Relaxed structures: Fm-3m PbS(100) on Fd-3m Ge(110)

4 cells of PbS(100) on 3 of Ge(110), with [001] along [001]; the film is strained by +1.0% and −4.8% in the plane and +0.8% along its normal. The learned potential PET-MAD placed the film on the substrate, for up to three pairs of terminations. DFT then relaxed up to 6 Å on each side of the interface, with the rest of the substrate held and the rest of the film rigid, and the same atoms of each slab alone.

The interface (66 Ge, 6 H, 32 Pb and 32 S atoms), relaxed in r2SCAN+rVV10:
136
Lattice="0 5.658 0 -12.0024 0 0 0 0 60.48" pbc="T T F"
H -11.991 1.942 7.592
H -7.991 1.942 7.592
H -3.99 1.942 7.592
H -10.001 5.136 7.589
H -6 5.136 7.589
H -1.999 5.136 7.589
Ge -11.999 2.852 8.834
Ge -7.998 2.852 8.834
Ge -3.997 2.852 8.834
Ge -9.998 4.229 8.834
Ge -5.997 4.229 8.834
Ge -1.997 4.229 8.834
Ge -9.998 0.001 10.806
Ge -5.998 0.001 10.806
Ge -1.997 0.001 10.806
Ge -11.998 1.418 10.805
Ge -7.998 1.418 10.805
Ge -3.997 1.418 10.805
Ge -12.001 2.829 12.808
Ge -8 2.829 12.808
Ge -3.999 2.829 12.808
Ge -9.999 4.246 12.808
Ge -5.999 4.246 12.808
Ge -1.998 4.246 12.808
Ge -10.002 0 14.809
Ge -6.001 0 14.809
Ge -2 0 14.809
Ge -8.002 1.415 14.809
Ge -4.001 1.415 14.809
Ge 0 1.415 14.809
Ge -8.002 2.829 16.809
Ge -4.001 2.829 16.809
Ge 0 2.829 16.809
Ge -10.002 4.244 16.809
Ge -6.001 4.244 16.809
Ge -2 4.244 16.809
Ge -10.002 0 18.809
Ge -6.001 0 18.809
Ge -2 0 18.809
Ge -8.002 1.415 18.809
Ge -4.001 1.415 18.809
Ge 0 1.415 18.809
Ge -8.002 2.829 20.81
Ge -4.001 2.829 20.81
Ge 0 2.829 20.81
Ge -10.002 4.244 20.81
Ge -6.001 4.244 20.81
Ge -2 4.244 20.81
Ge -10.002 0 22.81
Ge -6.001 0 22.81
Ge -2 0 22.81
Ge -8.002 1.415 22.81
Ge -4.001 1.415 22.81
Ge 0 1.415 22.81
Ge -7.988 2.823 24.814
Ge -4.01 2.827 24.812
Ge -0.001 2.832 24.816
Ge -9.995 4.236 24.819
Ge -5.993 4.246 24.816
Ge -2.012 4.24 24.813
Ge -9.984 0.019 26.801
Ge -2.029 0.026 26.783
Ge -7.982 1.404 26.817
Ge -0.002 1.378 26.793
Ge -5.998 5.627 26.834
Ge -4.019 1.44 26.861
Ge -0.082 2.925 28.678
Ge -3.987 3.07 28.707
Ge -9.927 4.122 28.695
Ge -7.976 2.664 28.895
Ge -6.099 4.291 28.927
Ge -1.966 4.459 28.894
S -0.208 2.134 30.839
S -9.822 4.947 30.84
Pb -9.318 2.196 31.53
Pb -0.816 5.159 31.472
Pb -6.541 5.367 31.563
Pb -3.686 2.542 31.72
S -6.35 2.641 32.025
S -3.755 5.469 31.977
S -3.409 2.649 34.749
Pb -6.497 2.643 34.817
Pb -3.565 5.472 34.787
Pb -0.477 2.644 34.893
S -9.463 2.663 34.851
Pb -9.5 5.465 34.892
S -6.486 5.479 34.89
S -0.437 5.492 34.873
Pb -9.469 2.66 37.777
S -6.468 2.66 37.777
Pb -3.468 2.66 37.777
S -0.467 2.66 37.777
S -9.469 5.489 37.777
Pb -6.468 5.489 37.777
S -3.468 5.489 37.777
Pb -0.467 5.489 37.777
S -9.469 2.66 40.772
Pb -6.468 2.66 40.772
S -3.468 2.66 40.772
Pb -0.467 2.66 40.772
Pb -9.469 5.489 40.772
S -6.468 5.489 40.772
Pb -3.468 5.489 40.772
S -0.467 5.489 40.772
Pb -9.469 2.66 43.766
S -6.468 2.66 43.766
Pb -3.468 2.66 43.766
S -0.467 2.66 43.766
S -9.469 5.489 43.766
Pb -6.468 5.489 43.766
S -3.468 5.489 43.766
Pb -0.467 5.489 43.766
S -9.469 2.66 46.761
Pb -6.468 2.66 46.761
S -3.468 2.66 46.761
Pb -0.467 2.66 46.761
Pb -9.469 5.489 46.761
S -6.468 5.489 46.761
Pb -3.468 5.489 46.761
S -0.467 5.489 46.761
Pb -9.464 2.659 49.863
S -6.461 2.658 49.932
Pb -3.463 2.659 49.863
S -0.46 2.658 49.932
S -9.462 5.487 49.932
Pb -6.463 5.488 49.863
S -3.461 5.487 49.932
Pb -0.462 5.488 49.863
S -9.457 2.658 52.651
Pb -6.479 2.654 52.741
S -3.456 2.658 52.651
Pb -0.478 2.654 52.741
Pb -9.48 5.483 52.741
S -6.456 5.487 52.651
Pb -3.479 5.483 52.741
S -0.455 5.487 52.651

The strained slab of Fm-3m PbS(100) alone (32 Pb and 32 S atoms), relaxed in r2SCAN+rVV10:
64
Lattice="0 5.658 0 -12.0024 0 0 0 0 34.56" pbc="T T F"
Pb -9.56 2.633 6.84
Pb -3.558 2.633 6.84
Pb -6.496 5.464 6.841
Pb -0.494 5.465 6.841
S -6.442 2.636 6.905
S -0.44 2.636 6.904
S -9.534 5.461 6.904
S -3.532 5.461 6.905
S -6.496 5.462 9.649
S -0.495 5.463 9.649
S -9.509 2.635 9.652
Pb -6.505 2.633 9.709
S -3.508 2.634 9.652
Pb -0.504 2.634 9.709
Pb -9.51 5.464 9.704
Pb -3.509 5.463 9.705
Pb -9.509 2.636 12.789
S -6.509 2.636 12.789
Pb -3.508 2.636 12.789
S -0.507 2.636 12.789
S -9.509 5.465 12.789
Pb -6.509 5.465 12.789
S -3.508 5.465 12.789
Pb -0.507 5.465 12.789
S -9.509 2.636 15.784
Pb -6.509 2.636 15.784
S -3.508 2.636 15.784
Pb -0.507 2.636 15.784
Pb -9.509 5.465 15.784
S -6.509 5.465 15.784
Pb -3.508 5.465 15.784
S -0.507 5.465 15.784
Pb -9.509 2.636 18.778
S -6.509 2.636 18.778
Pb -3.508 2.636 18.778
S -0.507 2.636 18.778
S -9.509 5.465 18.778
Pb -6.509 5.465 18.778
S -3.508 5.465 18.778
Pb -0.507 5.465 18.778
S -9.509 2.636 21.773
Pb -6.509 2.636 21.773
S -3.508 2.636 21.773
Pb -0.507 2.636 21.773
Pb -9.509 5.465 21.773
S -6.509 5.465 21.773
Pb -3.508 5.465 21.773
S -0.507 5.465 21.773
Pb -9.504 2.635 24.875
S -6.502 2.634 24.944
Pb -3.503 2.635 24.875
S -0.5 2.634 24.944
S -9.502 5.463 24.944
Pb -6.504 5.465 24.875
S -3.501 5.463 24.944
Pb -0.503 5.465 24.875
S -9.498 2.634 27.663
S -3.496 2.634 27.663
S -6.497 5.463 27.663
S -0.496 5.463 27.663
Pb -6.52 2.63 27.753
Pb -0.518 2.63 27.753
Pb -9.52 5.459 27.753
Pb -3.519 5.459 27.753
